Relaxed structures: Pbcm CaNb2O4(010) on Pbcn CaNb2O6(100)

1 cell of CaNb2O4(010) on 1 of CaNb2O6(100), with [100] along [001]; the film is strained by +3.1% and −1.6% in the plane and −0.2% along its normal. The learned potential PET-MAD placed the film on the substrate, for up to three pairs of terminations. DFT then relaxed up to 6 Å on each side of the interface, with the rest of the substrate held and the rest of the film rigid, and the same atoms of each slab alone.

The interface (14 Ca, 28 Nb and 68 O atoms), relaxed in r2SCAN+rVV10:
110
Lattice="5.2063 0 0 0 5.7365 0 0 0 60.48" pbc="T T F"
Ca 3.979 4.185 7.568
O 3.167 2.338 8.354
O 0.584 3.453 8.491
O 5.064 0.3 8.559
O 2.55 5.35 8.656
Nb 3.648 1.117 9.546
Nb 1.05 4.713 9.658
O 1.937 0.835 10.74
O 4.553 4.96 10.79
O 4.552 2.091 10.966
O 1.954 3.67 11.014
Nb 1.037 1.801 12.157
Nb 3.646 3.944 12.16
O 2.544 2.479 13.148
O 5.147 3.258 13.148
O 0.49 0.541 13.3
O 3.093 5.195 13.3
Ca 3.905 1.287 14.629
Ca 1.302 4.449 14.629
O 2.113 0.541 15.958
O 4.716 5.195 15.958
O 0.059 2.479 16.11
O 2.663 3.258 16.11
Nb 1.562 1.794 17.101
Nb 4.165 3.942 17.101
O 3.25 2.077 18.265
O 0.647 3.659 18.265
O 0.647 0.791 18.483
O 3.25 4.945 18.483
Nb 4.165 1.074 19.647
Nb 1.562 4.662 19.647
O 2.663 0.39 20.639
O 0.059 5.347 20.639
O 4.716 2.327 20.791
O 2.113 3.41 20.791
Ca 1.302 1.581 22.12
Ca 3.905 4.156 22.12
O 3.093 2.327 23.448
O 0.49 3.41 23.448
O 5.147 0.39 23.601
O 2.544 5.347 23.601
Nb 3.64 1.075 24.59
Nb 1.032 4.67 24.583
O 1.949 0.799 25.752
O 4.544 4.945 25.759
O 4.544 2.081 25.979
O 1.929 3.671 25.997
Nb 1.037 1.806 27.125
Nb 3.62 3.958 27.143
O 5.096 3.221 28.145
O 2.503 2.514 28.159
O 0.506 0.535 28.261
O 3.107 5.212 28.305
Ca 1.24 4.45 29.524
Ca 3.962 1.327 29.566
O 2.461 0.959 31.228
O 5.06 5.281 31.217
O 5.056 2.445 31.254
O 2.448 3.826 31.29
Nb 0.727 0.98 32.496
Nb 3.323 5.278 32.538
Nb 3.317 2.406 32.556
Nb 0.731 3.843 32.579
O 2.423 0.969 33.8
O 2.47 3.848 33.844
O 5.071 2.385 33.876
O 5.069 5.306 33.867
Ca 4.091 3.848 35.444
Ca 0.927 0.98 35.535
O 2.547 0.981 37.148
O 5.153 2.44 37.123
O 5.151 5.258 37.122
O 2.588 3.849 37.191
Nb 4.276 0.981 38.406
Nb 1.694 2.415 38.452
Nb 4.276 3.849 38.499
Nb 1.695 5.283 38.452
O 2.588 0.98 39.713
O 5.151 2.391 39.783
O 2.547 3.849 39.756
O 5.152 5.306 39.782
Ca 0.928 3.849 41.369
Ca 4.091 0.981 41.461
O 5.073 2.441 43.049
O 5.072 5.257 43.047
O 2.471 0.981 43.073
O 2.43 3.849 43.117
Nb 0.743 0.981 44.331
Nb 3.325 2.415 44.379
Nb 0.743 3.849 44.425
Nb 3.324 5.282 44.378
O 2.43 0.98 45.639
O 5.074 2.392 45.709
O 2.471 3.849 45.683
O 5.072 5.306 45.708
Ca 4.091 3.848 47.295
Ca 0.927 0.98 47.386
O 2.582 0.979 48.981
O 5.139 2.425 48.968
O 2.575 3.847 49.012
O 5.138 5.273 48.966
Nb 4.261 0.978 50.301
Nb 1.701 2.402 50.271
Nb 4.277 3.846 50.319
Nb 1.7 5.291 50.269
O 2.547 0.976 51.516
O 5.173 2.397 51.587
O 2.568 3.846 51.604
O 5.172 5.296 51.586
Ca 0.848 3.849 52.937

The strained slab of Pbcm CaNb2O4(010) alone (8 Ca, 16 Nb and 32 O atoms), relaxed in r2SCAN+rVV10:
56
Lattice="5.2063 0 0 0 5.7365 0 0 0 38.4" pbc="T T F"
Ca 4.165 0.978 7.637
O 2.483 0.978 9.022
O 5.038 2.409 9.031
O 5.038 5.285 9.031
O 2.468 3.847 9.104
Nb 0.732 0.978 10.293
Nb 3.312 2.422 10.342
Nb 0.745 3.847 10.306
Nb 3.312 5.271 10.342
O 2.428 0.978 11.59
O 5.082 2.4 11.644
O 2.455 3.846 11.629
O 5.082 5.294 11.644
Ca 4.097 3.849 13.228
Ca 0.933 0.981 13.319
O 2.553 0.981 14.932
O 5.159 2.44 14.907
O 5.158 5.258 14.906
O 2.594 3.849 14.976
Nb 4.282 0.981 16.19
Nb 1.7 2.415 16.236
Nb 1.701 5.283 16.236
Nb 4.282 3.849 16.283
O 2.594 0.981 17.497
O 2.554 3.849 17.54
O 5.157 2.392 17.567
O 5.158 5.306 17.566
Ca 4.097 0.981 19.245
Ca 0.934 3.849 19.154
O 5.079 2.441 20.833
O 5.078 5.257 20.832
O 2.477 0.981 20.858
O 2.436 3.849 20.901
Nb 0.749 0.981 22.116
Nb 3.331 2.416 22.163
Nb 0.749 3.849 22.209
Nb 3.33 5.283 22.162
O 2.437 0.981 23.424
O 5.08 2.392 23.493
O 2.477 3.849 23.467
O 5.079 5.306 23.492
Ca 4.097 3.849 25.079
Ca 0.933 0.981 25.171
O 5.144 5.273 26.75
O 2.588 0.979 26.765
O 5.146 2.425 26.752
O 2.582 3.847 26.796
Nb 4.268 0.978 28.085
Nb 1.707 2.402 28.055
Nb 4.284 3.846 28.103
Nb 1.706 5.291 28.053
O 2.553 0.977 29.3
O 5.179 2.397 29.371
O 2.574 3.847 29.388
O 5.178 5.296 29.37
Ca 0.854 3.849 30.721

The interface (14 Ca, 28 Nb and 68 O atoms), relaxed in r2SCAN+rVV10:
110
Lattice="5.2063 0 0 0 5.7365 0 0 0 60.48" pbc="T T F"
Ca 3.979 4.185 7.506
O 3.167 2.338 8.292
O 0.584 3.453 8.429
O 5.064 0.3 8.497
O 2.55 5.35 8.595
Nb 3.648 1.117 9.485
Nb 1.05 4.713 9.596
O 1.937 0.835 10.678
O 4.553 4.96 10.728
O 4.552 2.091 10.905
O 1.954 3.67 10.952
Nb 1.037 1.801 12.095
Nb 3.646 3.944 12.098
O 2.544 2.479 13.086
O 5.147 3.258 13.086
O 0.49 0.541 13.239
O 3.093 5.195 13.239
Ca 3.905 1.287 14.567
Ca 1.302 4.449 14.567
O 2.113 0.541 15.896
O 4.716 5.195 15.896
O 0.059 2.479 16.048
O 2.663 3.258 16.048
Nb 1.562 1.794 17.04
Nb 4.165 3.942 17.04
O 3.25 2.077 18.204
O 0.647 3.659 18.204
O 0.647 0.791 18.421
O 3.25 4.945 18.421
Nb 4.165 1.074 19.586
Nb 1.562 4.662 19.586
O 2.663 0.39 20.577
O 0.059 5.347 20.577
O 4.716 2.327 20.729
O 2.113 3.41 20.729
Ca 1.302 1.581 22.058
Ca 3.905 4.156 22.058
O 3.093 2.327 23.387
O 0.49 3.41 23.387
O 5.147 0.39 23.539
O 2.544 5.347 23.539
Nb 3.637 1.071 24.525
Nb 1.032 4.668 24.523
O 1.943 0.796 25.692
O 4.544 4.941 25.694
O 4.536 2.077 25.923
O 1.93 3.664 25.929
Nb 1.028 1.798 27.068
Nb 3.625 3.944 27.073
O 2.5 2.507 28.091
O 5.099 3.224 28.087
O 0.496 0.533 28.211
O 3.1 5.202 28.228
Ca 3.909 1.294 29.492
Ca 1.271 4.447 29.467
O 5.03 5.124 31.143
O 2.422 0.796 31.172
O 5.02 2.258 31.208
O 2.413 3.633 31.219
Nb 3.292 5.098 32.44
Nb 0.688 0.801 32.468
Nb 3.301 2.235 32.514
Nb 0.676 3.674 32.497
O 4.99 5.114 33.735
O 2.431 0.773 33.806
O 5.038 2.228 33.776
O 2.433 3.691 33.819
Ca 1.451 2.226 35.382
Ca 3.494 5.094 35.473
O 2.513 0.818 37.061
O 5.154 2.226 37.13
O 2.511 3.635 37.061
O 5.114 5.095 37.086
Nb 1.636 5.095 38.344
Nb 4.26 0.792 38.39
Nb 1.636 2.226 38.437
Nb 4.261 3.66 38.39
O 2.511 0.769 39.721
O 5.114 2.226 39.694
O 2.511 3.683 39.72
O 5.154 5.094 39.651
Ca 3.494 2.227 41.308
Ca 1.451 5.095 41.399
O 2.433 0.818 42.987
O 2.432 3.635 42.986
O 5.037 5.095 43.012
O 4.996 2.226 43.055
Nb 0.685 0.793 44.317
Nb 0.684 3.66 44.316
Nb 3.309 5.095 44.27
Nb 3.309 2.227 44.363
O 2.434 0.769 45.647
O 5.037 2.227 45.621
O 2.432 3.684 45.646
O 4.997 5.094 45.578
Ca 1.451 2.226 47.233
Ca 3.494 5.094 47.325
O 2.518 0.833 48.892
O 2.518 3.621 48.892
O 5.084 5.094 48.937
O 5.141 2.226 48.987
Nb 1.623 5.093 50.126
Nb 4.253 0.805 50.26
Nb 1.631 2.225 50.288
Nb 4.253 3.645 50.26
O 2.491 0.736 51.5
O 5.14 2.224 51.512
O 2.489 3.715 51.504
O 5.159 5.093 51.509
Ca 1.597 5.101 53

The strained slab of Pbcm CaNb2O4(010) alone (8 Ca, 16 Nb and 32 O atoms), relaxed in r2SCAN+rVV10:
56
Lattice="5.2063 0 0 0 5.7365 0 0 0 38.4" pbc="T T F"
Ca 4.112 0.808 7.572
O 5.01 5.103 8.943
O 2.441 0.796 8.977
O 5.007 2.2 8.971
O 2.431 3.627 9.041
Nb 0.689 3.654 10.222
Nb 3.279 5.066 10.242
Nb 0.693 0.773 10.261
Nb 3.3 2.228 10.301
O 5.052 2.222 11.538
O 4.999 5.073 11.511
O 2.433 0.76 11.599
O 2.418 3.669 11.602
Ca 1.444 2.22 13.169
Ca 3.487 5.088 13.26
O 2.506 0.812 14.848
O 2.505 3.629 14.847
O 5.147 2.22 14.916
O 5.107 5.089 14.873
Nb 1.629 5.089 16.131
Nb 4.253 0.787 16.177
Nb 1.629 2.22 16.223
Nb 4.254 3.654 16.177
O 5.147 5.088 17.438
O 2.505 0.763 17.507
O 5.107 2.22 17.481
O 2.505 3.678 17.506
Ca 3.487 2.221 19.094
Ca 1.444 5.089 19.186
O 2.426 0.812 20.774
O 4.989 2.22 20.841
O 2.425 3.629 20.772
O 5.03 5.089 20.798
Nb 0.678 0.787 22.103
Nb 3.302 2.221 22.149
Nb 0.677 3.654 22.102
Nb 3.302 5.089 22.056
O 2.427 0.763 23.433
O 5.03 2.221 23.408
O 2.425 3.678 23.432
O 4.99 5.088 23.364
Ca 1.444 2.22 25.02
Ca 3.487 5.088 25.111
O 2.511 0.827 26.678
O 2.511 3.615 26.679
O 5.077 5.088 26.723
O 5.134 2.22 26.774
Nb 1.616 5.087 27.913
Nb 4.247 0.799 28.046
Nb 4.247 3.639 28.047
Nb 1.625 2.219 28.075
O 2.484 0.73 29.287
O 5.133 2.218 29.298
O 2.482 3.709 29.29
O 5.153 5.087 29.296
Ca 1.59 5.095 30.786
